Relaxed crystal structures

Ti3AlN (Pm-3m), relaxed in PBEsol:
{"group": "Pm-3m", "cell": {"a": 4.086}, "sites": [["Ti", "3c", 0, 0.5, 0.5], ["Al", "1a", 0, 0, 0], ["N", "1b", 0.5, 0.5, 0.5]]}
